Relaxed structures: P42/nmc Zn3P2(001) on Fd-3m Ge(100)

1 cell of Zn3P2(001) on 4 of Ge(100), with [100] along [011]; the film is strained by +0.1% and +0.1% in the plane and +0.0% along its normal. The learned potential PET-MAD placed the film on the substrate, for up to three pairs of terminations. DFT then relaxed up to 6 Å on each side of the interface, with the rest of the substrate held and the rest of the film rigid, and the same atoms of each slab alone.

The interface (64 Ge, 8 H, 32 P and 48 Zn atoms), relaxed in r2SCAN+rVV10:
152
Lattice="8.0016 0 0 0 8.0016 0 0 0 60.48" pbc="T T F"
H 1.194 2.016 7.333
H 2.812 2.007 7.338
H 5.195 2.016 7.333
H 6.813 2.007 7.338
H 1.194 6.016 7.333
H 2.812 6.008 7.338
H 5.195 6.016 7.333
H 6.813 6.008 7.338
Ge 0.005 2.009 8.278
Ge 4.006 2.009 8.278
Ge 0.005 6.01 8.278
Ge 4.006 6.01 8.278
Ge 0.003 0.008 9.655
Ge 4.004 0.008 9.655
Ge 0.003 4.009 9.655
Ge 4.004 4.009 9.655
Ge 2.004 0.005 11.064
Ge 6.004 0.005 11.064
Ge 2.004 4.005 11.064
Ge 6.004 4.005 11.064
Ge 2.001 2.005 12.485
Ge 6.002 2.005 12.485
Ge 2.001 6.005 12.485
Ge 6.002 6.005 12.485
Ge 0 2 13.902
Ge 4.001 2 13.902
Ge 0 6.001 13.902
Ge 4.001 6.001 13.902
Ge 0 0 15.316
Ge 4.001 0 15.316
Ge 0 4.001 15.316
Ge 4.001 4.001 15.316
Ge 2 0 16.731
Ge 6.001 0 16.731
Ge 2 4.001 16.731
Ge 6.001 4.001 16.731
Ge 2 2 18.145
Ge 6.001 2 18.145
Ge 2 6.001 18.145
Ge 6.001 6.001 18.145
Ge 0 2 19.56
Ge 4.001 2 19.56
Ge 0 6.001 19.56
Ge 4.001 6.001 19.56
Ge 0 0 20.974
Ge 4.001 0 20.974
Ge 0 4.001 20.974
Ge 4.001 4.001 20.974
Ge 2 0 22.389
Ge 6.001 0 22.389
Ge 2 4.001 22.389
Ge 6.001 4.001 22.389
Ge 2 2 23.803
Ge 6.001 2 23.803
Ge 2 6.001 23.803
Ge 6.001 6.001 23.803
Ge 4 1.999 25.194
Ge 4 6 25.201
Ge 0 1.999 25.253
Ge 0 6 25.261
Ge 3.998 0.004 26.593
Ge 3.999 3.994 26.594
Ge 8.001 0.005 26.701
Ge 7.999 3.993 26.701
Ge 2.063 0.004 28.07
Ge 5.935 0.004 28.067
Ge 2.062 3.992 28.068
Ge 5.935 3.992 28.07
Ge 2.172 1.999 29.506
Ge 5.821 1.996 29.505
Ge 2.186 5.997 29.471
Ge 5.807 6 29.47
P 7.997 5.999 30.422
P 7.997 1.997 30.467
Zn 7.992 4.012 31.629
Zn 8 7.984 31.63
Zn 2.513 1.994 31.927
Zn 5.473 1.996 31.924
Zn 2.478 5.991 31.871
Zn 5.508 6.003 31.869
P 2.024 4.013 33.148
P 5.945 4.02 33.142
P 2.042 7.972 33.145
P 5.963 7.979 33.147
Zn 0.007 0.25 34.448
Zn 7.98 3.738 34.446
Zn 4.001 0.235 34.456
Zn 3.988 3.756 34.455
Zn 1.982 5.987 34.8
Zn 6.008 6.002 34.799
P 3.989 1.996 35.981
P 7.99 1.996 36.043
P 3.995 5.995 35.952
P 7.995 5.995 36.008
Zn 2.021 2.01 37.154
Zn 5.957 1.981 37.152
Zn 4.033 4.247 37.507
Zn 3.96 7.745 37.504
Zn 0.02 4.241 37.628
Zn 7.97 7.751 37.625
P 5.923 0.005 38.815
P 2.005 0.071 38.819
P 5.986 3.92 38.824
P 2.07 3.988 38.818
Zn 1.754 6.027 40.013
Zn 6.24 5.968 40.014
Zn 1.744 2.034 40.134
Zn 6.249 1.957 40.135
Zn 3.985 0.033 40.483
Zn 4.008 3.968 40.486
P 3.997 6.002 41.592
P 7.998 6.002 41.581
P 3.996 2 41.708
P 7.999 2 41.697
Zn 7.983 4.033 42.802
Zn 0.008 7.968 42.804
Zn 2.244 5.959 43.151
Zn 5.742 6.037 43.157
Zn 2.239 1.965 43.276
Zn 5.752 2.023 43.277
P 1.92 4.006 44.47
P 6.003 4.073 44.468
P 1.984 7.919 44.469
P 6.069 7.988 44.474
Zn 4.02 0.234 45.667
Zn 3.965 3.748 45.661
Zn 0.03 0.244 45.788
Zn 7.958 3.74 45.78
Zn 1.961 5.977 46.137
Zn 6.027 6.005 46.14
P 3.989 1.994 47.232
P 3.993 5.994 47.247
P 7.99 1.996 47.345
P 7.995 5.994 47.359
Zn 2.016 1.947 48.386
Zn 5.964 1.957 48.46
Zn 4.057 4.203 48.812
Zn 4.015 7.757 48.829
Zn 7.96 4.225 48.919
Zn 7.912 7.717 48.95
P 1.952 0.038 50.075
P 2 3.952 50.078
P 5.959 0.076 50.169
P 6.008 3.898 50.153
Zn 2.561 6.011 50.979
Zn 5.506 5.973 51.039
Zn 2.424 1.974 51.235
Zn 5.436 2.004 51.397
Zn 3.088 4.002 52.585
Zn 3.186 7.983 52.671
P 4.09 5.973 52.906
P 3.939 2.013 53.199

The strained slab of P42/nmc Zn3P2(001) alone (32 P and 48 Zn atoms), relaxed in r2SCAN+rVV10:
80
Lattice="8.0016 0 0 0 8.0016 0 0 0 38.4" pbc="T T F"
P 7.952 5.898 7.648
Zn 7.408 0.018 7.831
P 0.047 2.113 7.881
Zn 6.918 4.009 8.365
Zn 1.451 5.989 9.457
Zn 6.476 6.145 9.6
Zn 1.478 1.977 9.749
Zn 6.596 1.904 9.827
P 5.989 4.039 10.709
P 1.995 4.056 10.653
P 1.97 7.912 10.675
P 5.93 7.974 10.835
Zn 3.956 3.696 11.842
Zn 0.025 0.187 12.031
Zn 3.887 0.21 11.958
Zn 0.036 3.752 11.991
Zn 2.007 5.922 12.376
Zn 6.036 5.996 12.476
P 3.986 2.01 13.482
P 4.003 5.981 13.521
P 7.992 1.99 13.589
P 0.038 5.975 13.597
Zn 2.023 2.004 14.7
Zn 5.959 1.975 14.698
Zn 4.034 4.241 15.053
Zn 3.962 7.739 15.05
Zn 0.022 4.235 15.174
Zn 7.971 7.745 15.171
P 2.007 0.065 16.365
P 5.988 3.914 16.369
P 2.071 3.982 16.364
P 5.925 8 16.361
Zn 1.756 6.021 17.559
Zn 6.242 5.963 17.559
Zn 1.746 2.028 17.68
Zn 6.251 1.951 17.681
Zn 3.987 0.027 18.029
Zn 4.009 3.962 18.031
P 3.998 5.996 19.138
P 7.999 5.996 19.127
P 8.001 1.994 19.242
P 3.998 1.994 19.253
Zn 7.984 4.027 20.348
Zn 0.009 7.963 20.349
Zn 2.245 5.953 20.697
Zn 5.743 6.031 20.703
Zn 2.24 1.959 20.822
Zn 5.753 2.017 20.823
P 1.921 4 22.016
P 6.004 4.067 22.013
P 1.985 7.913 22.015
P 6.071 7.982 22.02
Zn 4.021 0.228 23.213
Zn 3.967 3.742 23.207
Zn 0.032 0.238 23.334
Zn 7.96 3.735 23.326
Zn 1.962 5.971 23.683
Zn 6.028 5.999 23.686
P 3.99 1.988 24.778
P 3.994 5.988 24.793
P 7.992 1.99 24.891
P 7.997 5.988 24.905
Zn 2.018 1.941 25.932
Zn 5.965 1.951 26.005
Zn 4.059 4.197 26.358
Zn 4.017 7.751 26.375
Zn 7.962 4.219 26.465
Zn 7.914 7.711 26.496
P 1.953 0.032 27.621
P 2.002 3.946 27.624
P 5.961 0.07 27.715
P 6.01 3.893 27.698
Zn 2.563 6.005 28.524
Zn 5.508 5.966 28.585
Zn 2.426 1.968 28.781
Zn 5.437 1.998 28.942
Zn 3.09 3.996 30.131
Zn 3.187 7.977 30.217
P 4.092 5.966 30.452
P 3.94 2.007 30.745

The interface (64 Ge, 8 H, 32 P and 48 Zn atoms), relaxed in r2SCAN+rVV10:
152
Lattice="8.0016 0 0 0 8.0016 0 0 0 60.48" pbc="T T F"
H 1.194 2.016 6.624
H 2.812 2.007 6.629
H 5.195 2.016 6.624
H 6.813 2.007 6.629
H 1.194 6.016 6.624
H 2.812 6.008 6.629
H 5.195 6.016 6.624
H 6.813 6.008 6.629
Ge 0.005 2.009 7.569
Ge 4.006 2.009 7.569
Ge 0.005 6.01 7.569
Ge 4.006 6.01 7.569
Ge 0.003 0.008 8.946
Ge 4.004 0.008 8.946
Ge 0.003 4.009 8.946
Ge 4.004 4.009 8.946
Ge 2.004 0.005 10.355
Ge 6.004 0.005 10.355
Ge 2.004 4.005 10.355
Ge 6.004 4.005 10.355
Ge 2.001 2.005 11.776
Ge 6.002 2.005 11.776
Ge 2.001 6.005 11.776
Ge 6.002 6.005 11.776
Ge 0 2 13.193
Ge 4.001 2 13.193
Ge 0 6.001 13.193
Ge 4.001 6.001 13.193
Ge 0 0 14.607
Ge 4.001 0 14.607
Ge 0 4.001 14.607
Ge 4.001 4.001 14.607
Ge 2 0 16.022
Ge 6.001 0 16.022
Ge 2 4.001 16.022
Ge 6.001 4.001 16.022
Ge 2 2 17.436
Ge 6.001 2 17.436
Ge 2 6.001 17.436
Ge 6.001 6.001 17.436
Ge 0 2 18.851
Ge 4.001 2 18.851
Ge 0 6.001 18.851
Ge 4.001 6.001 18.851
Ge 0 0 20.265
Ge 4.001 0 20.265
Ge 0 4.001 20.265
Ge 4.001 4.001 20.265
Ge 2 0 21.68
Ge 6.001 0 21.68
Ge 2 4.001 21.68
Ge 6.001 4.001 21.68
Ge 2 2 23.094
Ge 6.001 2 23.094
Ge 2 6.001 23.094
Ge 6.001 6.001 23.094
Ge 3.998 1.997 24.468
Ge 4.004 6.002 24.453
Ge 7.982 2.001 24.587
Ge 7.992 5.999 24.582
Ge 4.013 4.005 25.833
Ge 4.018 7.995 25.846
Ge 7.956 -0.001 26.061
Ge 7.955 3.998 26.063
Ge 2.067 4.046 27.33
Ge 2.063 7.946 27.335
Ge 5.881 4.172 27.448
Ge 5.891 7.825 27.462
Ge 5.14 2 28.336
Ge 2.648 1.996 28.592
Ge 2.675 5.994 28.693
Ge 5.286 5.992 29.108
Zn 0.792 1.981 30.234
Zn 0.701 6.003 30.207
P 7.745 3.971 30.498
P 7.775 0.009 30.669
Zn 1.333 4.003 32.244
Zn 6.178 4.008 32.202
Zn 6.242 7.995 32.424
Zn 1.292 7.994 32.472
P 5.73 2.048 33.369
P 1.835 2.051 33.417
P 1.851 5.945 33.419
P 5.759 5.947 33.394
Zn 3.786 1.704 34.637
Zn 7.769 1.789 34.581
Zn 7.795 6.195 34.603
Zn 3.806 6.277 34.643
Zn 1.828 3.987 35.105
Zn 5.768 3.98 35.085
P 7.797 0.001 36.169
P 7.793 3.994 36.203
P 3.802 3.995 36.302
P 3.799 7.997 36.269
Zn 5.832 0.01 37.38
Zn 1.766 7.983 37.378
Zn 7.843 2.247 37.733
Zn 7.77 5.745 37.73
Zn 3.831 2.241 37.854
Zn 3.779 5.751 37.851
P 1.795 1.92 39.05
P 5.88 1.988 39.044
P 1.732 6.006 39.041
P 5.816 6.072 39.045
Zn 2.049 3.969 40.24
Zn 5.564 4.027 40.239
Zn 5.555 0.034 40.36
Zn 2.058 7.958 40.361
Zn 7.818 1.968 40.711
Zn 7.796 6.035 40.709
P 3.807 4.002 41.807
P 7.807 4.002 41.818
P 3.808 0 41.923
P 7.806 0 41.934
Zn 3.792 2.033 43.028
Zn 3.818 5.969 43.03
Zn 1.55 4.037 43.383
Zn 6.054 3.959 43.377
Zn 1.561 0.023 43.503
Zn 6.049 7.966 43.502
P 5.73 2.006 44.696
P 1.811 2.073 44.693
P 5.794 5.919 44.695
P 1.878 5.988 44.7
Zn 7.776 1.748 45.887
Zn 7.83 6.236 45.893
Zn 3.767 1.741 46.006
Zn 3.841 6.246 46.014
Zn 1.835 4.005 46.366
Zn 5.771 3.977 46.363
P 7.803 3.994 47.473
P 7.799 7.995 47.458
P 3.804 3.994 47.585
P 3.799 7.997 47.571
Zn 5.832 0.006 48.631
Zn 1.766 7.995 48.637
Zn 3.821 2.189 49.128
Zn 7.83 2.261 49.081
Zn 7.796 5.732 49.079
Zn 3.793 5.804 49.125
P 5.844 6.067 50.348
P 1.776 1.912 50.355
P 5.876 1.929 50.354
P 1.744 6.073 50.355
Zn 2.166 3.996 51.207
Zn 5.453 3.995 51.226
Zn 2.213 7.99 51.542
Zn 5.468 8.001 51.529
P 3.801 4.001 52.931
P 3.861 -0.001 53.234
Zn 3.696 2.055 53.84
Zn 3.705 5.946 53.845

The strained slab of P42/nmc Zn3P2(001) alone (32 P and 48 Zn atoms), relaxed in r2SCAN+rVV10:
80
Lattice="8.0016 0 0 0 8.0016 0 0 0 38.4" pbc="T T F"
P 7.767 3.899 7.454
Zn 0.312 6.02 7.645
P 7.674 0.112 7.694
Zn 0.806 2.009 8.159
Zn 6.243 3.99 9.24
Zn 1.28 4.143 9.382
Zn 6.225 7.989 9.546
Zn 1.148 7.908 9.624
P 5.672 2.065 10.43
P 1.754 2.043 10.495
P 5.745 5.915 10.459
P 1.852 5.973 10.603
Zn 3.756 1.662 11.695
Zn 7.67 1.797 11.704
Zn 7.733 6.168 11.748
Zn 3.863 6.234 11.8
Zn 5.68 3.931 12.157
Zn 1.745 4.008 12.258
P 7.74 0.006 13.261
P 7.698 3.985 13.292
P 3.741 -0.001 13.369
P 3.733 3.987 13.392
Zn 5.774 0.013 14.48
Zn 1.708 7.987 14.477
Zn 7.785 2.251 14.832
Zn 7.713 5.748 14.83
Zn 3.773 2.244 14.953
Zn 3.721 5.755 14.951
P 1.737 1.923 16.149
P 5.822 1.992 16.143
P 1.674 6.01 16.141
P 5.758 6.076 16.145
Zn 1.991 3.972 17.339
Zn 5.506 4.031 17.339
Zn 5.497 0.037 17.459
Zn 2 7.962 17.461
Zn 7.76 1.971 17.811
Zn 7.738 6.038 17.809
P 3.749 4.005 18.907
P 7.75 4.006 18.918
P 3.75 0.004 19.022
P 7.748 0.004 19.033
Zn 3.734 2.037 20.128
Zn 3.76 5.972 20.129
Zn 1.493 4.04 20.483
Zn 5.996 3.963 20.477
Zn 1.503 0.026 20.603
Zn 5.991 7.97 20.601
P 5.672 2.01 21.796
P 1.754 2.076 21.793
P 5.736 5.923 21.795
P 1.82 5.992 21.8
Zn 7.718 1.751 22.987
Zn 7.773 6.239 22.992
Zn 3.709 1.744 23.105
Zn 3.783 6.249 23.113
Zn 1.777 4.009 23.465
Zn 5.713 3.98 23.463
P 7.745 3.998 24.573
P 7.741 7.999 24.558
P 3.741 -0.001 24.671
P 3.746 3.998 24.685
Zn 5.774 0.01 25.731
Zn 1.708 7.998 25.737
Zn 3.763 2.192 26.227
Zn 7.772 2.264 26.181
Zn 7.738 5.735 26.179
Zn 3.735 5.808 26.224
P 5.786 6.07 27.448
P 1.719 1.915 27.455
P 5.818 1.932 27.454
P 1.687 6.076 27.455
Zn 2.109 3.999 28.307
Zn 5.395 3.998 28.326
Zn 5.411 0.003 28.629
Zn 2.155 7.993 28.642
P 3.743 4.005 30.031
P 3.804 0.003 30.334
Zn 3.638 2.058 30.94
Zn 3.648 5.95 30.945
